Relaxed surfaces of Nb2NiSi2 (C2/m)

Miller indices refer to the conventional cell with roughly a = 9.4 Å, b = 3.7 Å, c = 9.2 Å, beta = 118.0°. A slab's termination, or an adsorbate's site, needn't be the most stable one. Unless it was free, the lattice is the bulk crystal's, which may come from another functional.

A (31-1) slab (16 Nb, 8 Ni and 16 Si atoms), relaxed in r2SCAN:
40
Lattice="7.3059 0 0 1.7037 8.098 0 0 0 23.3219" pbc="T T F"
Si 4.975 4.525 7.534
Si 5.376 0.918 7.646
Ni 7.137 5.1 7.558
Nb 2.667 5.506 7.928
Si 1.103 3.344 8.135
Nb 0.841 0.68 8.306
Si 7.958 7.016 8.325
Nb 5.229 7.115 8.296
Nb 3.478 2.446 8.508
Ni 6.232 2.811 8.534
Ni 4.526 4.883 9.787
Si 2.675 0.603 10.125
Nb 7.208 5.154 10.074
Si 2.416 4.197 10.156
Nb 5.445 0.443 10.396
Nb 2.495 6.873 10.478
Nb 0.735 2.2 10.716
Si 5.563 3.097 10.705
Si 5.282 6.695 10.926
Ni 3.516 2.399 11.156
Ni 1.646 4.691 12.166
Si 7.185 0.395 12.396
Si 6.904 3.993 12.617
Nb 4.426 4.89 12.605
Nb 2.666 0.217 12.844
Nb 7.022 6.647 12.925
Nb 5.259 1.936 13.248
Si 2.745 2.893 13.165
Si 2.486 6.487 13.197
Ni 0.635 2.207 13.535
Ni 6.235 4.279 14.788
Nb 1.683 4.645 14.813
Si 4.509 0.074 14.997
Nb 4.32 6.41 15.016
Nb 8.942 8.073 15.026
Si 4.059 3.746 15.187
Nb 2.494 1.584 15.393
Si 7.091 6.172 15.676
Ni 5.33 1.99 15.764
Si 7.492 2.565 15.788

A (31-1) slab with O added as an adsorbate (16 Nb, 8 Ni, 1 O and 16 Si atoms), relaxed in r2SCAN with the first 22 atoms held:
41
Lattice="7.3059 0 0 1.7037 8.098 0 0 0 23.3219" pbc="T T F"
Si 4.975 4.525 6.284
Ni 7.137 5.1 6.308
Si 5.376 0.918 6.396
Nb 2.667 5.506 6.678
Si 1.103 3.344 6.885
Nb 5.229 7.115 7.046
Nb 0.841 0.68 7.056
Si 7.958 7.016 7.075
Nb 3.478 2.446 7.258
Ni 6.232 2.811 7.284
Ni 4.526 4.883 8.537
Nb 7.208 5.154 8.824
Si 2.675 0.603 8.875
Si 2.416 4.197 8.906
Nb 5.445 0.443 9.146
Nb 2.495 6.873 9.228
Nb 0.735 2.2 9.466
Si 5.563 3.097 9.455
Si 5.282 6.695 9.676
Ni 3.516 2.399 9.906
Ni 1.646 4.691 10.916
Si 7.185 0.395 11.146
Nb 4.428 4.883 11.32
Si 6.914 3.988 11.401
Nb 2.679 0.23 11.573
Nb 7.016 6.645 11.662
Si 2.764 2.899 11.928
Nb 5.285 1.974 11.99
Si 2.497 6.48 11.97
Ni 0.693 2.163 12.248
Ni 6.141 4.404 13.536
Nb 1.635 4.624 13.548
Si 4.552 0.111 13.644
Nb 4.301 6.515 13.848
Nb 8.964 8.079 13.827
Si 4.014 3.815 13.986
Nb 2.46 1.535 14.211
Si 7.394 2.656 14.403
Si 7.092 6.225 14.443
Ni 5.246 2.03 14.512
O 3.343 7.903 14.978

A (31-1) slab (16 Nb, 8 Ni and 16 Si atoms), relaxed in HSE06+D4 with the first 22 atoms held:
40
Lattice="7.3059 0 0 1.7037 8.098 0 0 0 23.3219" pbc="T T F"
Si 4.975 4.525 6.284
Ni 7.137 5.1 6.308
Si 5.376 0.918 6.396
Nb 2.667 5.506 6.678
Si 1.103 3.344 6.885
Nb 5.229 7.115 7.046
Nb 0.841 0.68 7.056
Si 7.958 7.016 7.075
Nb 3.478 2.446 7.258
Ni 6.232 2.811 7.284
Ni 4.526 4.883 8.537
Nb 7.208 5.154 8.824
Si 2.675 0.603 8.875
Si 2.416 4.197 8.906
Nb 5.445 0.443 9.146
Nb 2.495 6.873 9.228
Nb 0.735 2.2 9.466
Si 5.563 3.097 9.455
Si 5.282 6.695 9.676
Ni 3.516 2.399 9.906
Ni 1.646 4.691 10.916
Si 7.185 0.395 11.146
Nb 4.43 4.887 11.333
Si 6.91 3.998 11.368
Nb 2.676 0.211 11.585
Nb 7.033 6.661 11.622
Si 2.751 2.895 11.88
Si 2.49 6.483 11.906
Nb 5.277 1.953 11.997
Ni 0.666 2.189 12.193
Ni 6.204 4.348 13.506
Nb 1.688 4.643 13.519
Si 4.486 0.087 13.681
Nb 4.288 6.422 13.716
Nb 8.946 8.072 13.732
Si 4.061 3.744 13.873
Nb 2.454 1.585 14.083
Si 7.115 6.2 14.345
Si 7.445 2.586 14.382
Ni 5.293 1.982 14.508

A (31-1) slab with O added as an adsorbate (16 Nb, 8 Ni, 1 O and 16 Si atoms), relaxed in HSE06+D4 with the first 22 atoms held:
41
Lattice="7.3059 0 0 1.7037 8.098 0 0 0 23.3219" pbc="T T F"
Si 4.975 4.525 6.284
Ni 7.137 5.1 6.308
Si 5.376 0.918 6.396
Nb 2.667 5.506 6.678
Si 1.103 3.344 6.885
Nb 5.229 7.115 7.046
Nb 0.841 0.68 7.056
Si 7.958 7.016 7.075
Nb 3.478 2.446 7.258
Ni 6.232 2.811 7.284
Ni 4.526 4.883 8.537
Nb 7.208 5.154 8.824
Si 2.675 0.603 8.875
Si 2.416 4.197 8.906
Nb 5.445 0.443 9.146
Nb 2.495 6.873 9.228
Nb 0.735 2.2 9.466
Si 5.563 3.097 9.455
Si 5.282 6.695 9.676
Ni 3.516 2.399 9.906
Ni 1.646 4.691 10.916
Si 7.185 0.395 11.146
Nb 4.436 4.881 11.295
Si 6.918 3.993 11.384
Nb 2.688 0.229 11.561
Nb 7.021 6.65 11.615
Si 2.765 2.903 11.89
Si 2.506 6.474 11.928
Nb 5.295 1.984 11.979
Ni 0.711 2.163 12.179
Ni 6.142 4.429 13.502
Nb 1.653 4.619 13.513
Si 4.55 0.114 13.583
Nb 4.287 6.521 13.789
Nb 8.977 8.074 13.779
Si 4.032 3.802 13.91
Nb 2.445 1.53 14.153
Si 7.379 2.651 14.284
Si 7.119 6.235 14.351
Ni 5.242 2.013 14.493
O 3.349 7.909 14.912
